Relaxed structures from a DFT study of Zr on W's site in free-standing monolayer 2H-WS2

They can include metastable forms and reference structures, such as a clean host or a free molecule. Learned potentials proposed many of the starting structures, and made any amorphous part.

A slab (S72W35Zr, net moment 2 μB), relaxed in HSE06:
108
Lattice="18.9535 0 0 -9.4768 16.4142 0 0 0 19" pbc="T T F"
S 3.172 1.831 7.944
S 6.327 1.825 7.942
S 9.476 1.826 7.94
S 12.631 1.827 7.943
S -0.008 1.953 7.915
S -1.59 4.619 7.933
S 1.594 4.596 7.943
S 4.745 4.566 7.942
S 7.901 4.561 7.94
S 11.055 4.56 7.941
S 14.21 4.564 7.94
S -3.161 7.309 7.939
S 0.002 7.314 7.937
S 3.162 7.306 7.936
S 6.32 7.293 7.94
S 9.477 7.293 7.942
S 12.635 7.295 7.94
S -4.727 10.022 7.939
S -1.575 10.033 7.937
S 1.576 10.031 7.938
S 4.727 10.018 7.939
S 7.898 10.025 7.942
S 11.058 10.024 7.94
S -6.271 12.728 7.933
S 6.271 12.725 7.93
S -3.141 12.759 7.938
S -0.001 12.763 7.938
S 3.139 12.755 7.939
S -7.789 15.43 7.915
S 7.786 15.438 7.928
S -4.699 15.496 7.942
S -1.568 15.498 7.936
S 1.563 15.498 7.939
S 4.679 15.482 7.93
S 15.8 1.818 7.963
S 9.475 12.774 7.963
Zr 0.022 0.011 9.501
W 3.207 0.004 9.5
W 9.474 0 9.5
W 4.747 2.74 9.5
W 7.902 2.74 9.5
W 11.053 2.736 9.5
W 14.213 2.741 9.5
W -1.58 2.824 9.5
W 1.606 2.774 9.5
W -3.171 5.493 9.5
W 0.001 5.502 9.5
W 3.17 5.495 9.499
W 6.324 5.473 9.5
W 9.478 5.471 9.5
W 12.634 5.474 9.5
W -4.738 8.207 9.5
W -1.578 8.218 9.5
W 1.582 8.215 9.5
W 4.738 8.204 9.5
W 7.896 8.203 9.5
W 11.058 8.204 9.5
W -6.305 10.921 9.5
W -3.148 10.938 9.5
W 0 10.943 9.5
W 3.149 10.934 9.5
W 6.303 10.921 9.5
W 9.48 10.938 9.5
W -7.819 13.632 9.5
W 7.819 13.62 9.5
W -4.712 13.663 9.5
W -1.571 13.676 9.5
W 1.568 13.674 9.5
W 4.712 13.662 9.5
W -3.132 16.411 9.5
W 3.133 16.411 9.5
W 6.229 16.376 9.5
S 15.8 1.818 11.038
S 9.475 12.774 11.037
S 3.172 1.831 11.055
S 6.327 1.825 11.057
S 9.476 1.826 11.059
S 12.631 1.827 11.057
S -0.008 1.953 11.085
S -1.589 4.619 11.066
S 1.594 4.596 11.057
S 4.745 4.566 11.057
S 7.901 4.561 11.059
S 11.055 4.56 11.058
S 14.21 4.564 11.06
S -3.161 7.309 11.06
S 0.002 7.314 11.062
S 3.162 7.306 11.063
S 6.32 7.293 11.059
S 9.477 7.293 11.058
S 12.635 7.295 11.06
S -4.727 10.022 11.06
S -1.575 10.033 11.062
S 1.576 10.031 11.062
S 4.727 10.018 11.061
S 7.898 10.024 11.057
S 11.058 10.024 11.059
S -6.271 12.728 11.067
S 6.271 12.724 11.07
S -3.141 12.759 11.062
S -0.001 12.762 11.062
S 3.139 12.755 11.061
S -7.789 15.43 11.085
S 7.786 15.437 11.073
S -4.699 15.496 11.057
S -1.568 15.498 11.063
S 1.563 15.498 11.061
S 4.679 15.482 11.07

A slab (S72W35Zr), relaxed in HSE06:
108
Lattice="18.9535 0 0 -9.4768 16.4142 0 0 0 19" pbc="T T F"
S 3.17 1.829 7.948
S 6.327 1.826 7.943
S 9.477 1.826 7.941
S 12.629 1.826 7.942
S -0.004 1.96 7.925
S -1.591 4.623 7.937
S 1.595 4.605 7.943
S 4.745 4.566 7.944
S 7.9 4.561 7.941
S 11.055 4.56 7.942
S 14.21 4.564 7.942
S -3.162 7.311 7.939
S 0.002 7.317 7.938
S 3.162 7.308 7.938
S 6.32 7.293 7.942
S 9.477 7.293 7.942
S 12.634 7.294 7.941
S -4.726 10.02 7.939
S -1.575 10.033 7.938
S 1.575 10.032 7.938
S 4.726 10.017 7.939
S 7.897 10.024 7.943
S 11.057 10.024 7.942
S -6.268 12.723 7.937
S 6.269 12.722 7.935
S -3.138 12.757 7.938
S -0.001 12.762 7.938
S 3.136 12.753 7.938
S -7.781 15.429 7.927
S 7.781 15.434 7.938
S -4.69 15.493 7.943
S -1.566 15.498 7.937
S 1.562 15.497 7.938
S 4.675 15.482 7.935
S 15.799 1.822 7.96
S 9.478 12.772 7.961
Zr 0.021 0.012 9.5
W 9.475 0 9.501
W 4.745 2.739 9.501
W 7.902 2.739 9.501
W 11.054 2.737 9.5
W 14.213 2.738 9.5
W -1.587 2.823 9.5
W 1.604 2.787 9.501
W -3.173 5.497 9.5
W 0.002 5.506 9.501
W 3.171 5.498 9.501
W 6.324 5.473 9.501
W 9.477 5.471 9.501
W 12.633 5.473 9.5
W -4.738 8.207 9.5
W -1.579 8.218 9.501
W 1.582 8.217 9.501
W 4.737 8.205 9.501
W 7.897 8.204 9.501
W 11.057 8.203 9.501
W -6.303 10.918 9.501
W -3.148 10.937 9.501
W 0 10.942 9.501
W 3.149 10.935 9.5
W 6.301 10.917 9.5
W 9.478 10.94 9.5
W -7.823 13.626 9.5
W 7.824 13.624 9.5
W -4.706 13.662 9.501
W -1.569 13.675 9.501
W 1.568 13.673 9.5
W 4.705 13.659 9.5
W -6.26 16.41 9.501
W -3.129 16.411 9.501
W 3.128 16.412 9.5
W 6.235 16.378 9.5
S 15.799 1.821 11.039
S 9.478 12.772 11.04
S 3.169 1.829 11.054
S 6.327 1.826 11.059
S 9.477 1.826 11.06
S 12.63 1.826 11.058
S -0.005 1.96 11.075
S -1.592 4.622 11.063
S 1.595 4.605 11.058
S 4.745 4.566 11.058
S 7.901 4.561 11.06
S 11.055 4.56 11.059
S 14.21 4.564 11.059
S -3.162 7.311 11.062
S 0.002 7.317 11.063
S 3.162 7.309 11.064
S 6.32 7.294 11.06
S 9.477 7.293 11.059
S 12.634 7.294 11.06
S -4.726 10.02 11.062
S -1.575 10.033 11.063
S 1.575 10.032 11.063
S 4.726 10.018 11.063
S 7.897 10.024 11.058
S 11.057 10.024 11.059
S -6.268 12.724 11.064
S 6.269 12.722 11.065
S -3.138 12.757 11.063
S -0.001 12.762 11.063
S 3.136 12.753 11.063
S -7.781 15.429 11.073
S 7.781 15.435 11.062
S -4.69 15.493 11.059
S -1.566 15.498 11.064
S 1.562 15.497 11.062
S 4.676 15.482 11.065

A slab (S72W35Zr, charge +2), relaxed in HSE06:
108
Lattice="18.9535 0 0 -9.4768 16.4142 0 0 0 19" pbc="T T F"
S 6.324 1.831 7.942
S 9.482 1.828 7.937
S 12.624 1.823 7.94
S 15.779 1.834 7.946
S 0.014 1.97 7.936
S -1.599 4.61 7.945
S 1.591 4.638 7.932
S 4.75 4.566 7.94
S 7.9 4.557 7.94
S 11.05 4.563 7.938
S 14.209 4.569 7.941
S -3.165 7.313 7.933
S 0.001 7.324 7.935
S 3.163 7.31 7.938
S 6.318 7.295 7.936
S 9.48 7.293 7.94
S 12.633 7.288 7.937
S -4.721 10.014 7.937
S -1.574 10.029 7.935
S 1.573 10.035 7.934
S 4.728 10.019 7.938
S 7.896 10.017 7.939
S 11.053 10.022 7.943
S -6.256 12.708 7.929
S 6.258 12.718 7.934
S -3.133 12.752 7.938
S 0.005 12.762 7.935
S 3.134 12.751 7.935
S -7.769 15.43 7.95
S 7.777 15.418 7.936
S -4.656 15.476 7.928
S -1.558 15.495 7.937
S 1.561 15.498 7.933
S 4.686 15.493 7.945
S 3.15 1.809 7.963
S 9.486 12.777 7.961
W 6.353 0.002 9.5
W 9.478 0.003 9.5
Zr 18.93 0.014 9.5
W 4.731 2.736 9.5
W 7.906 2.733 9.5
W 11.054 2.742 9.5
W 14.204 2.741 9.5
W -1.603 2.786 9.5
W 1.588 2.849 9.5
W -3.174 5.506 9.5
W -0.003 5.513 9.5
W 3.179 5.492 9.5
W 6.324 5.478 9.5
W 9.475 5.472 9.5
W 12.629 5.469 9.5
W -1.582 8.215 9.5
W 1.581 8.224 9.5
W 4.739 8.206 9.5
W 7.895 8.198 9.5
W 11.062 8.201 9.5
W 14.213 8.203 9.5
W -6.301 10.91 9.5
W -3.143 10.932 9.5
W -0.001 10.943 9.5
W 3.145 10.933 9.5
W 6.309 10.914 9.5
W 9.472 10.947 9.5
W -7.8 13.609 9.5
W 7.809 13.618 9.5
W -4.706 13.659 9.5
W -1.561 13.67 9.5
W 1.571 13.676 9.5
W 4.7 13.659 9.5
W -6.205 16.36 9.5
W 3.122 16.41 9.5
W 6.265 16.408 9.5
S 3.15 1.809 11.037
S 9.486 12.777 11.038
S -7.77 15.43 11.05
S 6.324 1.831 11.058
S 9.482 1.828 11.063
S 12.624 1.823 11.06
S 15.779 1.834 11.054
S 0.014 1.97 11.064
S -1.599 4.61 11.055
S 1.591 4.638 11.068
S 4.75 4.565 11.061
S 7.9 4.557 11.06
S 11.051 4.563 11.063
S 14.21 4.569 11.06
S -3.165 7.313 11.067
S 0.001 7.323 11.065
S 3.163 7.31 11.062
S 6.318 7.295 11.065
S 9.48 7.293 11.06
S 12.633 7.288 11.063
S -4.721 10.014 11.064
S -1.574 10.029 11.065
S 1.573 10.035 11.067
S 4.728 10.019 11.063
S 7.897 10.017 11.061
S 11.053 10.022 11.058
S -6.256 12.708 11.071
S 6.258 12.718 11.066
S -3.134 12.752 11.062
S 0.005 12.762 11.065
S 3.134 12.751 11.066
S 7.778 15.418 11.064
S -4.656 15.476 11.072
S -1.558 15.495 11.063
S 1.561 15.498 11.067
S 4.686 15.493 11.055

A slab (S72W35Zr, charge -1, net moment 1 μB), relaxed in r2SCAN+rVV10:
108
Lattice="19.0199 0 0 -9.5099 16.4717 0 0 0 19" pbc="T T F"
S 3.173 1.829 7.949
S 6.347 1.83 7.939
S 9.512 1.83 7.938
S 12.677 1.83 7.939
S 15.852 1.829 7.95
S 0.002 1.956 7.916
S -1.595 4.623 7.936
S 1.599 4.622 7.936
S 4.76 4.578 7.939
S 7.928 4.575 7.938
S 11.095 4.575 7.938
S 14.263 4.578 7.939
S -3.17 7.334 7.935
S 0.002 7.34 7.934
S 3.174 7.334 7.934
S 6.343 7.319 7.938
S 9.512 7.318 7.938
S 12.681 7.319 7.938
S -4.742 10.056 7.935
S -1.579 10.067 7.935
S 1.583 10.067 7.935
S 4.745 10.056 7.934
S 7.925 10.06 7.939
S 11.099 10.06 7.939
S -6.302 12.776 7.937
S -3.15 12.8 7.935
S 0.002 12.806 7.935
S 3.154 12.8 7.934
S 6.306 12.776 7.936
S 9.512 12.809 7.949
S -7.813 15.492 7.915
S -4.705 15.541 7.936
S -1.57 15.55 7.935
S 1.573 15.55 7.935
S 4.709 15.541 7.936
S 7.817 15.492 7.916
W 4.759 2.745 9.501
W 7.929 2.745 9.501
W 11.095 2.745 9.501
W 14.265 2.745 9.5
W -1.594 2.806 9.5
W 1.599 2.804 9.5
W -3.178 5.515 9.5
W 0.002 5.523 9.5
W 3.181 5.515 9.501
W 6.344 5.491 9.501
W 9.512 5.489 9.501
W 12.68 5.491 9.501
W -4.752 8.236 9.501
W -1.583 8.245 9.501
W 1.587 8.245 9.501
W 4.755 8.236 9.501
W 7.927 8.232 9.501
W 11.097 8.232 9.501
W -6.321 10.959 9.501
W -3.159 10.975 9.501
W 0.002 10.98 9.501
W 3.163 10.975 9.501
W 6.325 10.959 9.501
W 9.512 10.978 9.501
W -7.877 13.684 9.5
W -4.725 13.709 9.501
W -1.574 13.72 9.501
W 1.578 13.72 9.501
W 4.728 13.709 9.5
W 7.881 13.685 9.5
W 6.283 16.449 9.5
Zr -9.506 16.469 9.499
W -6.279 16.451 9.5
W -3.142 16.466 9.501
W 0.002 16.469 9.501
W 3.145 16.466 9.501
S 3.172 1.829 11.051
S 6.347 1.83 11.062
S 9.512 1.83 11.064
S 12.677 1.83 11.062
S 15.852 1.829 11.05
S 0.002 1.955 11.083
S -1.595 4.623 11.065
S 1.598 4.622 11.064
S 4.76 4.578 11.062
S 7.928 4.575 11.064
S 11.096 4.575 11.063
S 14.264 4.578 11.062
S -3.17 7.334 11.067
S 0.002 7.34 11.067
S 3.174 7.334 11.067
S 6.343 7.319 11.064
S 9.512 7.318 11.064
S 12.681 7.319 11.064
S -4.742 10.056 11.067
S -1.579 10.067 11.067
S 1.583 10.067 11.067
S 4.746 10.056 11.067
S 7.925 10.06 11.062
S 11.099 10.06 11.062
S -6.303 12.776 11.065
S -3.151 12.8 11.068
S 0.002 12.806 11.067
S 3.154 12.8 11.067
S 6.307 12.776 11.064
S 9.512 12.81 11.051
S -7.813 15.492 11.085
S -4.706 15.542 11.065
S 4.709 15.541 11.065
S 7.817 15.493 11.083
S -1.57 15.55 11.067
S 1.574 15.55 11.067

A slab (S72W35Zr, charge -1, net moment 1 μB), relaxed in HSE06:
108
Lattice="18.9535 0 0 -9.4768 16.4142 0 0 0 19" pbc="T T F"
S 6.324 1.824 7.942
S 9.477 1.825 7.94
S 12.631 1.824 7.941
S 0 1.952 7.922
S -1.59 4.61 7.939
S 1.592 4.605 7.94
S 4.742 4.563 7.942
S 7.899 4.56 7.941
S 11.055 4.56 7.94
S 14.212 4.563 7.941
S -3.161 7.31 7.937
S 0.001 7.315 7.937
S 3.161 7.309 7.937
S 6.319 7.294 7.941
S 9.477 7.293 7.94
S 12.635 7.295 7.94
S -4.727 10.023 7.937
S -1.575 10.033 7.937
S 1.576 10.033 7.937
S 4.728 10.022 7.937
S 7.896 10.025 7.942
S 11.058 10.026 7.942
S -6.284 12.733 7.94
S 6.284 12.733 7.939
S -3.142 12.757 7.937
S 0 12.762 7.937
S 3.142 12.756 7.936
S -7.786 15.438 7.918
S 7.787 15.439 7.922
S -4.692 15.489 7.94
S -1.567 15.497 7.937
S 1.566 15.497 7.937
S 4.69 15.487 7.938
S 3.161 1.823 7.953
S 15.798 1.822 7.954
S 9.478 12.765 7.952
W 4.742 2.737 9.499
W 7.901 2.737 9.499
W 11.055 2.737 9.498
W 14.214 2.736 9.498
W -1.589 2.801 9.499
W 1.593 2.793 9.5
W -3.169 5.497 9.499
W 0.001 5.504 9.499
W 3.169 5.496 9.499
W 6.321 5.472 9.499
W 9.477 5.471 9.498
W 12.634 5.472 9.498
W -4.737 8.208 9.498
W -1.579 8.218 9.498
W 1.58 8.217 9.499
W 4.737 8.208 9.499
W 7.898 8.204 9.499
W 11.056 8.204 9.499
W -6.301 10.922 9.499
W -3.15 10.937 9.498
W 0 10.943 9.498
W 3.15 10.937 9.498
W 6.301 10.922 9.498
W 9.477 10.939 9.499
W -7.854 13.635 9.5
W 7.854 13.638 9.499
W -4.711 13.662 9.499
W -1.57 13.673 9.498
W 1.571 13.673 9.498
W 4.71 13.661 9.498
Zr -9.468 16.41 9.5
W -6.259 16.398 9.5
W -3.132 16.409 9.499
W 0 16.412 9.498
W 3.133 16.41 9.498
W 6.257 16.39 9.498
S 3.161 1.824 11.046
S 15.797 1.822 11.043
S 9.478 12.765 11.046
S 6.324 1.824 11.056
S 9.478 1.824 11.056
S 12.631 1.824 11.055
S -0.001 1.952 11.077
S -1.591 4.61 11.059
S 1.592 4.606 11.059
S 4.742 4.564 11.056
S 7.899 4.56 11.057
S 11.055 4.56 11.056
S 14.212 4.563 11.055
S -3.161 7.31 11.06
S 0.001 7.316 11.06
S 3.161 7.309 11.06
S 6.319 7.294 11.056
S 9.477 7.293 11.057
S 12.635 7.294 11.056
S -4.727 10.022 11.06
S -1.575 10.033 11.06
S 1.576 10.033 11.06
S 4.728 10.022 11.06
S 7.895 10.025 11.056
S 11.058 10.025 11.055
S -6.283 12.733 11.059
S 6.284 12.733 11.058
S -3.142 12.757 11.06
S 0 12.762 11.059
S 3.142 12.756 11.06
S -7.786 15.437 11.082
S 7.786 15.439 11.076
S -4.692 15.489 11.059
S -1.566 15.496 11.06
S 1.566 15.496 11.059
S 4.689 15.487 11.058

A slab (S72W35Zr, charge -2), relaxed in r2SCAN+rVV10:
108
Lattice="19.0199 0 0 -9.5099 16.4717 0 0 0 19" pbc="T T F"
S 3.17 1.83 7.949
S 6.344 1.829 7.941
S 9.511 1.828 7.94
S 12.678 1.829 7.941
S 15.85 1.83 7.949
S 0.001 1.938 7.895
S -1.592 4.608 7.936
S 1.593 4.608 7.936
S 4.756 4.578 7.94
S 7.926 4.575 7.94
S 11.095 4.575 7.94
S 14.265 4.578 7.941
S -3.169 7.331 7.937
S 0 7.334 7.937
S 3.17 7.331 7.937
S 6.339 7.321 7.94
S 9.51 7.32 7.94
S 12.681 7.321 7.94
S -4.745 10.061 7.936
S -1.581 10.068 7.937
S 1.582 10.068 7.937
S 4.746 10.061 7.937
S 7.923 10.064 7.94
S 11.098 10.064 7.94
S -6.315 12.789 7.936
S -3.157 12.804 7.937
S 0.001 12.807 7.937
S 3.158 12.804 7.937
S 6.316 12.789 7.936
S 9.511 12.811 7.948
S -7.831 15.503 7.895
S -4.722 15.547 7.935
S 4.724 15.547 7.936
S 7.833 15.503 7.895
S -1.575 15.55 7.937
S 1.577 15.55 7.937
Zr 0.001 0 9.5
W 4.757 2.746 9.501
W 7.927 2.744 9.502
W 11.094 2.744 9.502
W 14.264 2.746 9.501
W -1.596 2.789 9.501
W 1.597 2.79 9.501
W -3.172 5.51 9.501
W 0 5.513 9.501
W 3.173 5.51 9.501
W 6.341 5.492 9.502
W 9.511 5.49 9.502
W 12.68 5.492 9.502
W -4.751 8.238 9.501
W -1.584 8.244 9.502
W 1.584 8.244 9.502
W 4.752 8.238 9.502
W 7.924 8.235 9.501
W 11.096 8.235 9.501
W -6.324 10.969 9.501
W -3.162 10.977 9.502
W 0.001 10.981 9.502
W 3.163 10.977 9.502
W 6.325 10.969 9.501
W 9.51 10.979 9.501
W -7.892 13.695 9.5
W -4.735 13.715 9.501
W -1.577 13.721 9.502
W 1.579 13.72 9.502
W 4.736 13.715 9.501
W 7.893 13.695 9.5
W -6.295 16.459 9.5
W -3.151 16.464 9.502
W 0.001 16.467 9.502
W 3.152 16.464 9.502
W 6.297 16.459 9.501
S 3.17 1.83 11.053
S 6.343 1.829 11.062
S 9.511 1.829 11.064
S 12.678 1.829 11.063
S 15.851 1.83 11.053
S 0.001 1.937 11.105
S -1.592 4.607 11.066
S 1.593 4.607 11.066
S 4.756 4.578 11.062
S 7.926 4.575 11.063
S 11.095 4.575 11.063
S 14.265 4.578 11.062
S -3.169 7.331 11.066
S 0 7.334 11.067
S 3.17 7.331 11.067
S 6.339 7.321 11.063
S 9.51 7.321 11.063
S 12.681 7.321 11.063
S -4.745 10.061 11.066
S -1.581 10.068 11.067
S 1.582 10.068 11.067
S 4.747 10.061 11.066
S 7.923 10.064 11.062
S 11.098 10.064 11.061
S -6.316 12.789 11.066
S -3.158 12.804 11.067
S 0.001 12.807 11.067
S 3.159 12.804 11.067
S 6.317 12.789 11.066
S 9.511 12.812 11.053
S -7.832 15.503 11.105
S -4.724 15.547 11.067
S 4.725 15.547 11.067
S 7.834 15.503 11.105
S -1.576 15.55 11.067
S 1.577 15.55 11.067

A slab (S72W35Zr, charge -2), relaxed in HSE06:
108
Lattice="18.9535 0 0 -9.4768 16.4142 0 0 0 19" pbc="T T F"
S 6.321 1.823 7.945
S 9.477 1.823 7.943
S 12.632 1.823 7.943
S 0 1.93 7.901
S -1.587 4.59 7.94
S 1.587 4.59 7.941
S 4.739 4.563 7.945
S 7.897 4.56 7.944
S 11.056 4.56 7.943
S 14.214 4.564 7.943
S -3.158 7.306 7.94
S 0 7.308 7.941
S 3.158 7.305 7.941
S 6.317 7.295 7.944
S 9.477 7.295 7.943
S 12.636 7.296 7.943
S -4.729 10.026 7.94
S -1.576 10.033 7.94
S 1.576 10.032 7.94
S 4.729 10.026 7.94
S 7.895 10.028 7.944
S 11.059 10.029 7.944
S -6.295 12.745 7.94
S 6.295 12.745 7.939
S -3.148 12.76 7.94
S 0 12.763 7.94
S 3.148 12.76 7.939
S -7.803 15.449 7.901
S 7.807 15.45 7.899
S -4.708 15.494 7.941
S -1.571 15.497 7.94
S 1.571 15.497 7.939
S 4.709 15.494 7.939
S 3.16 1.824 7.954
S 15.794 1.825 7.952
S 9.478 12.766 7.953
Zr 0.001 0 9.5
W 4.741 2.737 9.502
W 7.899 2.736 9.501
W 11.055 2.736 9.5
W 14.212 2.738 9.499
W -1.592 2.779 9.5
W 1.593 2.778 9.501
W -3.162 5.491 9.5
W 0 5.493 9.501
W 3.162 5.49 9.501
W 6.318 5.473 9.501
W 9.477 5.472 9.5
W 12.635 5.473 9.5
W -4.735 8.209 9.5
W -1.578 8.215 9.5
W 1.579 8.215 9.501
W 4.735 8.209 9.501
W 7.896 8.206 9.5
W 11.057 8.206 9.5
W -6.303 10.931 9.5
W -3.151 10.939 9.5
W 0 10.943 9.5
W 3.152 10.939 9.5
W 6.303 10.931 9.5
W 9.477 10.94 9.5
W -7.866 13.646 9.5
W 7.867 13.646 9.499
W -4.719 13.668 9.501
W -1.572 13.674 9.5
W 1.573 13.674 9.5
W 4.72 13.668 9.499
W -6.273 16.404 9.501
W -3.14 16.407 9.501
W 0 16.411 9.5
W 3.141 16.408 9.499
W 6.275 16.404 9.498
S 3.16 1.824 11.049
S 15.794 1.824 11.046
S 9.476 12.766 11.047
S 6.322 1.823 11.057
S 9.477 1.823 11.057
S 12.633 1.823 11.055
S 0 1.93 11.1
S -1.587 4.59 11.06
S 1.586 4.59 11.061
S 4.739 4.563 11.058
S 7.898 4.56 11.057
S 11.056 4.56 11.057
S 14.214 4.563 11.056
S -3.159 7.305 11.06
S 0 7.308 11.061
S 3.158 7.305 11.061
S 6.317 7.296 11.058
S 9.477 7.295 11.057
S 12.636 7.296 11.057
S -4.729 10.026 11.06
S -1.576 10.033 11.061
S 1.577 10.033 11.06
S 4.73 10.027 11.06
S 7.894 10.029 11.056
S 11.058 10.029 11.056
S -6.295 12.745 11.061
S 6.295 12.746 11.059
S -3.147 12.76 11.061
S 0.001 12.763 11.06
S 3.148 12.761 11.06
S -7.805 15.449 11.101
S 7.805 15.449 11.099
S -4.708 15.493 11.061
S -1.57 15.497 11.061
S 1.572 15.497 11.059
S 4.709 15.494 11.059

A slab (S72W35Zr, charge +2), relaxed in rev-vdW-DF2:
108
Lattice="19.0394 0 0 -9.5197 16.4886 0 0 0 19" pbc="T T F"
S 3.168 1.822 7.941
S 6.351 1.839 7.925
S 9.524 1.837 7.92
S 12.681 1.831 7.923
S 15.852 1.842 7.932
S 0.009 1.967 7.918
S -1.604 4.632 7.928
S 1.597 4.65 7.919
S 4.77 4.587 7.924
S 7.935 4.578 7.923
S 11.1 4.584 7.921
S 14.274 4.59 7.923
S -3.18 7.348 7.916
S 3.177 7.343 7.92
S 6.346 7.329 7.919
S 9.522 7.327 7.922
S 12.69 7.322 7.92
S 0.002 7.357 7.917
S -4.744 10.063 7.918
S -1.582 10.075 7.918
S 1.579 10.082 7.917
S 4.749 10.066 7.92
S 7.931 10.063 7.923
S 11.103 10.069 7.925
S -6.294 12.772 7.917
S -3.152 12.812 7.919
S 0.004 12.821 7.918
S 3.149 12.809 7.917
S 6.294 12.782 7.921
S 9.527 12.831 7.94
S -7.815 15.506 7.927
S 7.821 15.499 7.918
S -4.687 15.551 7.915
S -1.568 15.565 7.919
S 1.567 15.569 7.917
S 4.707 15.562 7.929
W 6.382 0.004 9.5
W 9.518 0.003 9.5
Zr 19.026 0.009 9.5
W 4.752 2.749 9.5
W 7.94 2.746 9.5
W -1.606 2.801 9.5
W 1.597 2.841 9.5
W 11.105 2.755 9.5
W 14.268 2.754 9.5
W -3.188 5.531 9.5
W -0.003 5.539 9.5
W 3.191 5.518 9.5
W 6.353 5.504 9.5
W 9.516 5.497 9.5
W 12.686 5.494 9.5
W 4.759 8.245 9.5
W 7.931 8.235 9.5
W 11.111 8.24 9.5
W 14.276 8.244 9.5
W -1.588 8.252 9.5
W 1.589 8.261 9.5
W -3.16 10.985 9.5
W -0.003 10.994 9.5
W 3.161 10.983 9.5
W 6.336 10.966 9.5
W 9.514 10.997 9.5
W 12.709 10.96 9.5
W -7.855 13.683 9.5
W -4.731 13.723 9.5
W -1.573 13.732 9.5
W 1.579 13.738 9.5
W 4.721 13.721 9.5
W 7.864 13.689 9.5
W -6.254 16.445 9.5
W 3.136 16.485 9.5
W 6.294 16.479 9.5
S 3.168 1.822 11.059
S 6.351 1.839 11.075
S 9.524 1.837 11.08
S 12.681 1.831 11.077
S 15.852 1.842 11.068
S 0.009 1.967 11.082
S -1.604 4.632 11.072
S 1.597 4.65 11.082
S 4.77 4.587 11.077
S 7.935 4.578 11.078
S 11.1 4.584 11.08
S 14.274 4.59 11.077
S -3.18 7.348 11.084
S 3.177 7.343 11.081
S 6.346 7.329 11.082
S 9.522 7.327 11.078
S 12.69 7.322 11.08
S 0.002 7.357 11.083
S -4.744 10.063 11.082
S -1.582 10.075 11.082
S 1.579 10.082 11.083
S 4.749 10.066 11.081
S 7.931 10.063 11.077
S 11.103 10.069 11.075
S -6.294 12.772 11.083
S -3.152 12.812 11.081
S 0.004 12.821 11.082
S 3.149 12.809 11.084
S 6.294 12.782 11.079
S 9.527 12.831 11.06
S -7.816 15.506 11.072
S 7.821 15.499 11.082
S -4.687 15.551 11.085
S -1.568 15.565 11.081
S 1.567 15.569 11.084
S 4.707 15.562 11.071

A slab (S72W35Zr, charge +1, net moment 1 μB), relaxed in rev-vdW-DF2:
108
Lattice="19.0394 0 0 -9.5197 16.4886 0 0 0 19" pbc="T T F"
S 3.173 1.827 7.94
S 6.354 1.836 7.925
S 9.522 1.835 7.922
S 12.684 1.833 7.925
S 15.861 1.836 7.936
S 0.005 1.966 7.921
S -1.602 4.637 7.926
S 1.601 4.644 7.922
S 4.769 4.587 7.924
S 7.936 4.58 7.923
S 11.103 4.582 7.922
S 14.274 4.587 7.924
S -3.178 7.347 7.918
S 3.178 7.344 7.92
S 6.348 7.328 7.921
S 9.522 7.326 7.923
S 12.691 7.324 7.922
S 0.002 7.355 7.918
S -4.745 10.064 7.919
S -1.581 10.077 7.919
S 1.581 10.08 7.919
S 4.748 10.065 7.92
S 7.932 10.066 7.924
S 11.106 10.068 7.925
S -6.296 12.776 7.92
S -3.15 12.811 7.92
S 0.002 12.82 7.919
S 3.15 12.81 7.918
S 6.298 12.78 7.922
S 9.524 12.827 7.94
S -7.814 15.504 7.924
S 7.819 15.502 7.922
S -4.693 15.553 7.92
S -1.568 15.566 7.919
S 1.569 15.567 7.918
S 4.703 15.557 7.927
Zr -0.001 0.001 9.5
W 6.382 0 9.5
W 9.52 0.001 9.5
W 4.759 2.75 9.5
W 7.939 2.749 9.5
W -1.602 2.813 9.5
W 1.598 2.829 9.5
W 11.104 2.752 9.5
W 14.275 2.75 9.5
W -3.189 5.528 9.5
W 0 5.537 9.5
W 3.191 5.522 9.5
W 6.352 5.5 9.5
W 9.519 5.496 9.5
W 12.689 5.496 9.5
W -4.761 8.244 9.5
W 4.76 8.244 9.5
W 7.933 8.238 9.5
W 11.109 8.239 9.5
W -1.587 8.254 9.5
W 1.589 8.258 9.5
W -6.329 10.962 9.5
W -3.161 10.984 9.5
W -0.001 10.993 9.5
W 3.163 10.984 9.5
W 6.333 10.964 9.5
W 9.518 10.992 9.5
W -7.864 13.685 9.5
W -4.727 13.721 9.5
W -1.573 13.734 9.5
W 1.578 13.736 9.5
W 4.724 13.72 9.5
W 7.869 13.691 9.5
W -6.264 16.456 9.5
W 3.138 16.486 9.5
W 6.283 16.469 9.5
S 3.173 1.827 11.06
S 6.354 1.837 11.074
S 9.522 1.835 11.078
S 12.684 1.833 11.076
S 15.861 1.836 11.064
S 0.005 1.967 11.079
S -1.602 4.637 11.073
S 1.601 4.644 11.078
S 4.769 4.587 11.076
S 7.936 4.58 11.077
S 11.103 4.582 11.078
S 14.274 4.587 11.076
S -3.178 7.347 11.082
S 3.177 7.344 11.08
S 6.348 7.327 11.079
S 9.522 7.326 11.077
S 12.691 7.325 11.078
S 0.002 7.355 11.082
S -4.745 10.064 11.081
S -1.581 10.077 11.081
S 1.581 10.079 11.081
S 4.748 10.065 11.08
S 7.932 10.066 11.076
S 11.106 10.068 11.075
S -6.296 12.776 11.08
S -3.15 12.811 11.08
S 0.002 12.82 11.081
S 3.15 12.81 11.082
S 6.298 12.78 11.078
S 9.524 12.827 11.06
S -7.814 15.504 11.076
S 7.819 15.502 11.079
S -4.693 15.553 11.08
S -1.568 15.566 11.081
S 1.569 15.567 11.082
S 4.703 15.557 11.074
